Relaxed structures: Pm-3m TiRe(110) on Fd-3m YPt2(110)

3 cells of TiRe(110) on 1 of YPt2(110), with [1-11] along [1-10]; the film is strained by +0.6% and +0.6% in the plane and −0.5% along its normal. The learned potential PET-MAD placed the film on the substrate, for up to three pairs of terminations. DFT then relaxed up to 6 Å on each side of the interface, with the rest of the substrate held and the rest of the film rigid, and the same atoms of each slab alone.

The interface (20 Pt, 18 Re, 18 Ti and 10 Y atoms), relaxed in r2SCAN+rVV10:
66
Lattice="5.3971 0 0 0 7.6326 0 0 0 38.4" pbc="T T F"
Y 2.7 3.676 6.972
Y 0.004 5.869 6.97
Pt 4.052 0.95 7.302
Pt 1.351 0.961 7.302
Pt 5.393 3.143 7.909
Pt 2.696 6.404 7.913
Pt 1.355 4.763 9.591
Pt 4.054 4.778 9.589
Y 0.008 0.009 9.684
Y 2.706 1.896 9.684
Pt 5.395 2.851 10.863
Pt 2.699 6.691 10.863
Pt 1.349 0.954 12.232
Pt 4.048 0.954 12.232
Y 2.699 3.816 12.232
Y 0 5.724 12.232
Pt 0 2.862 13.581
Pt 2.699 6.679 13.581
Y 2.685 1.931 14.923
Y 0.016 7.61 14.923
Pt 1.353 4.768 14.993
Pt 4.051 4.772 15.026
Pt 5.376 2.61 16.203
Pt 2.722 6.931 16.203
Y 2.841 3.585 17.77
Y 5.261 5.947 17.765
Pt 1.351 0.951 17.976
Pt 4.05 0.949 18.32
Pt 0.218 3.323 18.696
Pt 2.487 6.21 18.695
Re 2.204 2.179 20.517
Re 0.497 7.356 20.515
Ti 1.351 4.768 20.614
Re 4.05 4.768 20.58
Ti 4.87 2.182 20.714
Ti 3.228 7.353 20.713
Ti 1.35 0.951 22.749
Re 4.049 0.952 22.803
Re 0.447 3.495 22.761
Ti 3.141 3.507 22.777
Re 2.252 6.041 22.761
Ti 4.956 6.029 22.777
Re 2.246 2.223 24.944
Re 4.048 4.767 24.948
Re 0.455 7.312 24.944
Ti 4.951 2.228 24.956
Ti 1.349 4.768 24.952
Ti 3.146 7.307 24.956
Ti 1.35 0.951 27.124
Re 4.051 0.951 27.112
Re 0.453 3.495 27.112
Ti 3.149 3.495 27.124
Re 2.252 6.039 27.112
Ti 4.948 6.039 27.124
Re 2.249 2.225 29.323
Ti 4.947 2.226 29.264
Ti 1.349 4.771 29.264
Re 4.048 4.769 29.323
Re 0.45 7.313 29.323
Ti 3.148 7.315 29.264
Ti 1.349 0.955 31.441
Re 4.046 0.953 31.367
Re 0.448 3.497 31.367
Ti 3.148 3.499 31.441
Re 2.247 6.041 31.367
Ti 4.947 6.043 31.441

The strained slab of Pm-3m TiRe(110) alone (18 Re and 18 Ti atoms), relaxed in r2SCAN+rVV10:
36
Lattice="5.3971 0 0 0 7.6326 0 0 0 24" pbc="T T F"
Re 2.259 2.225 6.602
Ti 4.953 2.216 6.618
Ti 1.354 4.763 6.62
Re 4.051 4.762 6.598
Re 0.449 7.298 6.598
Ti 3.152 7.308 6.62
Ti 1.354 0.946 8.749
Re 4.053 0.945 8.725
Re 0.454 3.489 8.725
Ti 3.152 3.489 8.748
Re 2.253 6.034 8.725
Ti 4.951 6.033 8.748
Re 2.253 2.217 10.915
Ti 4.951 2.217 10.919
Ti 1.353 4.761 10.92
Re 4.052 4.761 10.914
Re 0.454 7.306 10.913
Ti 3.152 7.305 10.92
Ti 1.352 0.945 13.093
Re 4.053 0.945 13.081
Re 0.455 3.489 13.081
Ti 3.151 3.489 13.093
Re 2.253 6.033 13.081
Ti 4.95 6.034 13.093
Ti 4.949 2.221 15.232
Ti 1.351 4.765 15.232
Ti 3.15 7.309 15.232
Re 2.251 2.219 15.291
Re 4.05 4.763 15.291
Re 0.452 7.307 15.291
Re 4.048 0.947 17.336
Re 0.45 3.491 17.336
Re 2.249 6.035 17.336
Ti 1.351 0.949 17.41
Ti 3.15 3.493 17.41
Ti 4.949 6.038 17.41

The interface (20 Pt, 18 Re, 18 Ti and 10 Y atoms), relaxed in r2SCAN+rVV10:
66
Lattice="5.3971 0 0 0 7.6326 0 0 0 38.4" pbc="T T F"
Pt 2.7 7.082 6.518
Y 0.003 7.428 7.508
Y 2.7 1.998 7.556
Pt 1.338 4.702 7.928
Pt 4.061 4.707 7.929
Pt 5.395 2.526 8.628
Pt 2.697 6.668 9.08
Pt 1.348 0.966 10.362
Pt 4.051 0.961 10.365
Y 2.702 3.785 10.367
Y 0.003 5.72 10.389
Pt 0.001 2.923 11.579
Pt 2.697 6.707 11.719
Y 0 0 13.003
Y 2.699 1.908 13.003
Pt 1.349 4.77 13.003
Pt 4.048 4.77 13.003
Pt 2.674 6.789 14.302
Pt 0.002 2.812 14.368
Y 2.706 3.788 15.555
Y 5.388 5.709 15.729
Pt 4.077 0.926 15.798
Pt 1.389 0.997 15.833
Pt 2.675 6.342 16.86
Pt 5.361 3.036 17.159
Y 0.088 0.065 18.395
Y 2.624 2.32 18.411
Pt 4.014 4.825 18.738
Pt 1.286 4.905 18.824
Pt 2.847 7.291 19.262
Ti 0.212 3.526 20.915
Re 2.918 3.651 21.003
Re 4.714 6.094 21.034
Re 1.132 1.061 21.082
Ti 3.857 1.089 21.182
Ti 1.926 6.105 21.228
Ti 1.994 2.32 23.237
Re 4.708 2.341 23.225
Re 1.081 4.821 23.224
Ti 3.813 4.85 23.202
Ti 0.201 7.416 23.276
Re 2.911 7.406 23.259
Re 1.102 1.043 25.423
Ti 3.797 1.047 25.43
Ti 0.197 3.585 25.41
Re 2.901 3.589 25.413
Ti 2.002 6.125 25.427
Re 4.694 6.125 25.417
Ti 1.998 2.314 27.593
Re 4.698 2.314 27.581
Re 1.1 4.858 27.581
Ti 3.797 4.858 27.593
Ti 0.199 7.402 27.593
Re 2.899 7.402 27.581
Ti 3.796 1.045 29.733
Ti 0.198 3.589 29.733
Ti 1.997 6.133 29.733
Re 1.098 1.043 29.792
Re 2.897 3.587 29.792
Re 4.696 6.132 29.792
Re 4.694 2.316 31.836
Re 1.096 4.86 31.836
Re 2.895 7.404 31.836
Ti 1.996 2.318 31.91
Ti 3.795 4.862 31.91
Ti 0.197 7.406 31.91

The interface (20 Pt, 18 Re, 18 Ti and 10 Y atoms), relaxed in r2SCAN+rVV10:
66
Lattice="5.3971 0 0 0 7.6326 0 0 0 38.4" pbc="T T F"
Pt 5.391 2.519 6.713
Pt 2.693 7.035 6.719
Y 2.693 2.052 7.636
Y 5.394 7.498 7.642
Pt 1.345 4.776 7.982
Pt 4.043 4.769 7.982
Pt 0.001 2.881 9.293
Pt 2.699 6.658 9.298
Pt 1.353 0.957 10.594
Pt 4.052 0.952 10.596
Y 2.7 3.793 10.578
Y 0 5.747 10.579
Pt 0 2.862 11.928
Pt 2.699 6.679 11.928
Y 0 0 13.277
Y 2.699 1.908 13.277
Pt 1.349 4.77 13.277
Pt 4.048 4.77 13.277
Pt 0.01 2.857 14.622
Pt 2.689 6.684 14.622
Pt 1.349 0.954 15.944
Pt 4.048 0.954 15.902
Y 2.706 3.861 15.869
Y 5.393 5.679 15.869
Pt 5.356 2.878 17.351
Pt 2.74 6.662 17.351
Y 2.614 2.024 18.423
Y 0.084 7.516 18.423
Pt 1.349 4.77 18.722
Pt 4.048 4.77 18.723
Ti 0.392 3.398 20.801
Ti 2.307 6.143 20.801
Re 1.35 0.954 20.919
Re 3.11 3.537 20.879
Re 4.986 6.003 20.88
Ti 4.048 0.954 21.084
Re 1.349 4.77 22.994
Ti 4.048 4.77 23.015
Ti 2.228 2.244 23.082
Re 4.936 2.242 23.063
Ti 0.47 7.296 23.082
Re 3.16 7.299 23.062
Re 1.349 0.954 25.24
Ti 0.445 3.506 25.224
Re 3.145 3.505 25.234
Ti 2.253 6.035 25.224
Re 4.949 6.037 25.234
Ti 4.047 0.954 25.251
Ti 2.248 2.226 27.407
Re 4.948 2.226 27.396
Re 1.35 4.77 27.396
Ti 4.047 4.771 27.407
Ti 0.449 7.315 27.407
Re 3.149 7.315 27.396
Ti 4.046 0.958 29.547
Ti 0.448 3.502 29.547
Ti 2.247 6.046 29.547
Re 1.348 0.956 29.606
Re 3.147 3.5 29.606
Re 4.946 6.044 29.606
Ti 2.246 2.231 31.724
Re 4.944 2.228 31.651
Re 1.346 4.772 31.651
Ti 4.045 4.775 31.724
Ti 0.447 7.319 31.724
Re 3.145 7.317 31.651
